Relaxed surfaces of NbO2 (P21/c)

Miller indices refer to the conventional cell with roughly a = 6.0 Å, b = 4.8 Å, c = 5.7 Å, beta = 121.7°. A slab's termination, or an adsorbate's site, needn't be the most stable one. Unless it was free, the lattice is the bulk crystal's, which may come from another functional.

A (001) slab (12 Nb and 24 O atoms), relaxed in r2SCAN:
36
Lattice="4.8449 0 0 0 5.9927 0 0 0 29.0225" pbc="T T F"
O 4.358 5.935 7.424
O 4.286 3.057 7.469
Nb 4.59 1.495 8.456
Nb 0.228 4.514 8.707
O 1.147 2.808 9.184
O 1.095 0.225 9.323
O 3.603 4.478 9.828
O 3.377 1.502 9.857
Nb 2.252 3.193 10.825
Nb 2.353 5.816 10.916
O 1.306 1.498 11.801
O 1.178 4.541 11.972
O 3.667 2.978 12.194
O 3.729 5.991 12.292
Nb 4.817 1.641 13.214
Nb 4.627 4.332 13.397
O 0.835 5.961 14.264
O 0.973 3.047 14.393
O 3.396 1.427 14.629
O 3.258 4.506 14.759
Nb 2.205 0.141 15.626
Nb 2.395 2.833 15.809
O 1.307 4.475 16.731
O 1.245 1.496 16.828
O 3.601 5.925 17.05
O 3.729 2.976 17.221
Nb 4.775 4.65 18.107
Nb 4.674 1.28 18.197
O 0.955 2.971 19.165
O 1.18 5.988 19.194
O 3.517 4.248 19.699
O 3.569 1.666 19.839
Nb 2.651 5.953 20.315
Nb 2.167 2.979 20.566
O 1.864 1.416 21.554
O 1.936 4.531 21.599

A (010) slab (12 Nb and 24 O atoms), relaxed in r2SCAN:
36
Lattice="5.6917 0 0 2.5458 5.1005 0 0 0 29.1046" pbc="T T F"
O 7.854 4.972 7.405
O 3.705 2.207 7.469
Nb 3.212 3.762 8.374
Nb 5.006 1.317 8.821
O 5.044 3.308 9.177
O 1.044 0.392 9.385
O 2.122 3.06 9.743
O 3.762 0.595 9.936
Nb 6.118 3.572 10.862
Nb 1.881 1.381 10.971
O 4.453 4.471 11.828
O 5.888 1.97 12.072
O 7.24 4.497 12.212
O 3.145 1.963 12.327
Nb 3.211 3.937 13.256
Nb 4.804 1.036 13.438
O 4.8 3.028 14.32
O 0.84 0.427 14.456
O 2.113 2.977 14.649
O 3.527 0.478 14.784
Nb 6.077 3.587 15.667
Nb 1.938 1.387 15.848
O 4.418 4.513 16.778
O 5.967 1.947 16.892
O 7.161 4.52 17.032
O 3.18 1.921 17.277
Nb 3.154 3.931 18.133
Nb 4.845 1.022 18.243
O 5.035 3.145 19.169
O 0.849 0.51 19.361
O 2.317 2.943 19.719
O 3.771 0.757 19.927
Nb 6.279 3.867 20.284
Nb 1.939 1.211 20.731
O 4.977 4.757 21.636
O 6.582 2.422 21.7

A (011) slab (12 Nb and 24 O atoms), relaxed in r2SCAN:
36
Lattice="5.9927 0 0 2.988 6.8514 0 0 0 24.703" pbc="T T F"
O 5.907 0.014 7.61
O 5.948 6.825 7.622
Nb 1.396 0.134 8.719
O 4.468 1.943 8.723
O 1.523 2.126 8.681
O 7.516 4.714 8.705
O 4.457 4.881 8.67
Nb 7.383 6.699 8.828
Nb 5.824 3.42 8.921
Nb 3.119 3.417 9.129
O 0.019 0.028 10.247
O 5.935 6.797 10.258
O 5.992 3.437 10.785
O 3.008 3.436 10.964
O 4.452 1.35 12.345
O 1.615 1.54 12.336
Nb 7.315 3.515 12.343
Nb 0.145 0.031 12.352
Nb 4.67 3.337 12.36
O 4.378 5.312 12.367
O 7.533 5.502 12.358
Nb 5.848 6.821 12.351
O 2.985 3.416 13.739
O 5.994 3.415 13.918
O 0.058 0.055 14.445
O 5.973 6.824 14.456
Nb 2.874 3.435 15.574
Nb 6.161 3.432 15.782
Nb 4.603 0.153 15.875
O 1.536 1.971 16.033
O 4.469 2.138 15.998
O 4.47 4.726 16.022
O 7.517 4.909 15.979
Nb 4.596 6.719 15.984
O 0.045 0.027 17.081
O 6.078 6.838 17.093

A (100) slab (12 Nb and 24 O atoms), relaxed in r2SCAN:
36
Lattice="4.8449 0 0 0 5.7005 0 0 0 29.086" pbc="T T F"
O 1.349 0.405 7.473
O 1.074 3.255 7.473
Nb 2.213 2.11 8.346
Nb 0.21 4.961 8.346
O 3.76 0.792 8.732
O 3.507 3.643 8.732
O 1.301 1.987 10.121
O 1.122 4.837 10.121
Nb 4.698 0.637 10.615
Nb 2.569 3.487 10.615
O 3.884 2.439 11.513
O 3.383 5.289 11.513
O 0.952 0.709 12.483
O 1.47 3.559 12.483
Nb 0.12 2.517 13.369
Nb 2.302 5.367 13.369
O 3.52 1.176 13.905
O 3.747 4.027 13.905
O 1.098 2.291 15.181
O 1.325 5.141 15.181
Nb 2.543 0.95 15.717
Nb 4.724 3.801 15.717
O 3.374 2.758 16.603
O 3.893 5.609 16.603
O 1.462 1.028 17.573
O 0.96 3.879 17.573
Nb 2.276 2.83 18.471
Nb 0.147 5.681 18.471
O 3.723 1.48 18.965
O 3.544 4.33 18.965
O 1.338 2.675 20.354
O 1.084 5.525 20.354
Nb 4.635 1.357 20.74
Nb 2.632 4.207 20.74
O 3.496 0.212 21.613
O 3.771 3.062 21.613
